Relaxed surfaces of Hf2AsTe2 (R-3m)

Miller indices refer to the conventional cell with roughly a = 3.9 Å, c = 29.5 Å. A slab's termination, or an adsorbate's site, needn't be the most stable one. Unless it was free, the lattice is the bulk crystal's, which may come from another functional.

A (0001) slab (2 As, 4 Hf and 4 Te atoms), relaxed in r2SCAN+rVV10:
10
Lattice="3.8756 0 0 -1.9378 3.3564 0 0 0 31.5199" pbc="T T F"
Te 0 0 7.485
Hf 1.938 1.119 9.29
As 0 2.238 10.791
Hf 0 0 12.294
Te 1.938 1.119 14.097
Te 0 2.238 17.423
Hf 0 0 19.226
As 1.938 1.119 20.729
Hf 0 2.238 22.23
Te 0 0 24.035
